Relaxed point defects in Zn2SiO4 (I-42d)

Each is one defect in a periodic cell, named by the atoms that it adds and removes. Nearby atoms may have rearranged, and its site needn't be the most stable one. Unless it was free, the lattice is the bulk crystal's, which may come from another functional.

One interstitial Zn atom (O64Si16Zn33, charge +2), relaxed in r2SCAN+rVV10:
113
Lattice="6.9923 -6.9923 6.423 6.9923 6.9923 6.423 -6.9923 -6.9923 6.423" pbc="T T T"
O 0.089 -1.448 2.31
Zn 1.749 -2.487 2.403
Si 0.005 -0.101 3.207
O 1.296 -3.596 3.952
O -1.451 -3.46 3.974
O 1.367 -0.068 4.129
Si -0.072 -3.545 4.854
Zn 2.061 1.453 4.988
O 3.579 -4.842 5.508
Zn -1.818 -5.916 5.627
Zn 5.209 -5.875 5.63
O -3.58 -4.892 5.585
O 3.401 -2.135 5.558
Zn 5.275 1.124 5.603
O 3.65 2.227 5.557
O -0.15 -4.913 5.742
Zn 1.675 -1.291 5.694
O -0.004 -2.199 5.787
Si 3.501 -3.507 6.444
O 2.136 0.203 6.976
O -4.854 -7.055 7.106
O -2.141 -7.122 7.118
O 2.158 -6.864 7.15
O 4.847 -0.097 7.057
O 4.894 -7.039 7.158
Zn 1.069 -5.24 7.237
Zn 5.886 -1.749 7.187
Zn 5.934 5.302 7.18
O 2.12 -3.591 7.321
O 4.858 -3.406 7.35
Zn -1.128 -1.769 7.334
O -2.179 -3.441 7.356
O 4.876 3.677 7.356
Si 3.484 0.027 7.936
Si -3.491 -7.098 8.025
Si 3.523 -6.954 8.05
O 0.085 -8.314 8.711
O 7.008 -5.702 8.743
O -0.132 -5.602 8.721
O 7.019 -1.33 8.73
O 6.896 1.388 8.709
Zn 1.757 -9.279 8.832
Zn 5.332 -4.639 8.79
Zn 1.745 -2.423 8.826
Zn 8.735 -2.158 8.818
O 0.146 -1.298 8.769
O 3.595 1.401 8.822
Zn 5.275 2.446 8.791
O -3.58 -8.444 8.925
O -3.487 -5.711 8.915
O 3.637 -5.595 8.946
Zn 8.761 -4.885 8.867
Zn -1.822 -4.643 8.88
O 3.344 -1.297 8.884
O 3.424 -8.31 8.959
Si -0.018 -6.959 9.619
Si 6.949 0.041 9.631
O 1.352 -10.535 10.298
O -1.378 -10.306 10.303
O 1.377 -3.588 10.338
O 8.405 -3.568 10.284
O -1.36 -3.406 10.316
O 5.68 -3.438 10.314
Zn 4.617 -1.771 10.323
Zn 2.437 1.842 10.252
Zn 2.43 -5.234 10.43
Zn 9.361 1.759 10.448
Zn -2.436 -8.682 10.483
Zn 4.576 -8.748 10.464
O 5.649 -7.113 10.54
O -1.388 -7.045 10.511
O 1.348 -6.862 10.516
O 5.578 -0.065 10.514
O 8.326 0.096 10.517
O 1.353 0.193 10.674
Si -0.02 -10.403 11.187
Si -0.001 -3.505 11.219
Si 7.035 -3.462 11.208
O 3.652 -4.911 11.92
O 3.496 -2.197 11.872
O 3.364 -9.131 11.967
Zn 1.749 -8.014 12.025
Zn 5.321 -5.912 12.033
O 10.391 -2.071 11.966
Zn 1.818 -1.275 11.963
O -0.157 -11.763 12.095
O 0.105 -9.071 12.121
O 7.087 -4.885 12.082
O 0.099 -2.135 12.107
O 7.127 -2.131 12.126
Zn 8.746 -1.021 12.061
O -0.081 -4.842 12.153
Zn 1.414 -12.497 12.751
Si 3.569 -3.543 12.806
Si 3.46 -10.466 12.881
Si 10.512 -3.407 12.892
O 4.906 -7.054 13.565
O 2.157 -6.893 13.568
Zn 1.12 -5.23 13.642
Zn 5.92 -1.764 13.632
O 2.201 -3.599 13.707
O 4.947 -3.46 13.686
O 2.089 -10.588 13.807
O 9.14 -3.536 13.781
Zn 8.044 -5.129 13.861
Si 3.536 -6.949 14.451
O 3.463 -8.326 15.344
O 6.877 -5.595 15.264
Zn 5.202 -4.543 15.294
O 3.587 -5.607 15.38
Si 6.996 -6.971 16.147
Zn 4.593 -8.748 16.886
O 5.634 -7.098 17.025

One Zn vacancy (O64Si16Zn31, charge -2), relaxed in r2SCAN+rVV10:
111
Lattice="6.9923 -6.9923 6.423 6.9923 6.9923 6.423 -6.9923 -6.9923 6.423" pbc="T T T"
O 0.06 -1.381 2.349
Zn 1.758 -2.344 2.392
O 1.376 -3.593 3.895
O -1.336 -3.419 3.892
Zn 2.315 1.755 3.896
O 1.364 0.057 4.144
Si 0.017 -3.511 4.803
O 3.616 -4.863 5.533
O -3.376 -4.828 5.492
O 3.401 -2.143 5.534
O 3.547 2.141 5.47
Zn -1.768 -5.891 5.633
Zn 1.749 -1.103 5.632
Zn 5.199 1.114 5.621
Zn 5.343 -5.882 5.678
O -0.086 -4.869 5.713
O 0.109 -2.17 5.733
Si 3.502 -3.504 6.435
O -2.141 -7.074 7.136
O 4.849 -7.109 7.107
O 2.141 -6.89 7.114
O 4.834 -0.08 7.137
O 2.125 0.097 7.136
O -4.877 -7.011 7.173
Zn 1.088 -5.244 7.231
Zn -1.129 -1.762 7.197
Zn 5.908 -1.743 7.214
Zn 5.907 5.237 7.243
O 2.138 -3.597 7.339
O -2.142 -3.416 7.316
O 4.846 -3.377 7.35
O 4.835 3.573 7.319
Si -3.539 -7 8.021
Si 3.503 -6.982 8.019
Si 3.477 0.01 8.054
O 0.107 -8.317 8.72
O -0.086 -5.621 8.744
O 0.068 -1.368 8.698
O 7.075 -1.348 8.731
O 6.873 1.358 8.727
Zn 1.749 -9.381 8.816
O 6.916 -5.608 8.85
Zn -1.764 -4.597 8.819
Zn 5.346 -4.604 8.776
Zn 8.697 -2.47 8.783
Zn 1.728 -2.396 8.838
Zn 5.199 2.382 8.841
O 3.402 -8.344 8.92
O 3.617 -5.622 8.921
O 3.388 -1.365 8.933
O -3.554 -8.356 8.97
O -3.375 -5.66 8.956
O 3.547 1.354 8.982
Si 6.988 -6.978 9.649
Si 6.981 0.004 9.639
Si 0.014 -6.979 9.654
O 1.363 -10.544 10.305
O -1.346 -10.339 10.269
O 1.341 -3.611 10.324
O -1.367 -3.403 10.328
O 5.625 -3.381 10.336
Zn 4.606 -8.764 10.413
Zn 2.421 -5.247 10.423
O 8.355 -3.538 10.392
Zn 4.573 -1.745 10.445
Zn -2.387 -8.719 10.464
O 5.625 -0.093 10.548
O 1.361 0.044 10.48
Zn 2.314 1.743 10.549
Zn 9.414 1.749 10.457
O -1.339 -7.069 10.564
O 5.647 -7.143 10.604
O 1.374 -6.896 10.559
O 8.333 0.115 10.554
Si -0.005 -10.502 11.224
Si -0.011 -3.5 11.239
Si 6.971 -3.481 11.255
O 3.438 -9.125 11.905
O 3.582 -4.859 11.945
O 3.359 -2.153 11.907
O 10.385 -2.132 11.946
O -0.078 -11.872 12.023
Zn 5.235 -5.909 12.038
Zn 8.727 -1.099 12.035
O 0.059 -9.108 12.104
Zn 1.759 -8.146 12.059
O 0.079 -2.147 12.145
Zn 1.703 -1.028 12.086
O -0.118 -4.854 12.153
O 6.871 -4.837 12.167
O 7.065 -2.125 12.176
Si 3.474 -3.487 12.835
Si 10.471 -3.508 12.823
Si 3.454 -10.482 12.852
O 2.125 -6.894 13.54
O 4.832 -7.093 13.556
O 2.114 -10.472 13.697
Zn 1.08 -5.244 13.654
Zn 8.076 -5.243 13.653
O 9.119 -3.592 13.74
O 4.833 -3.394 13.741
Zn 5.866 -1.734 13.675
O 2.126 -3.595 13.758
Si 3.473 -7.001 14.463
O 6.867 -5.648 15.132
Zn 5.228 -4.579 15.259
O 3.361 -8.335 15.392
O 3.578 -5.63 15.354
Si 6.968 -7.005 16.043
Zn 4.575 -8.741 16.857
O 5.624 -7.105 16.963
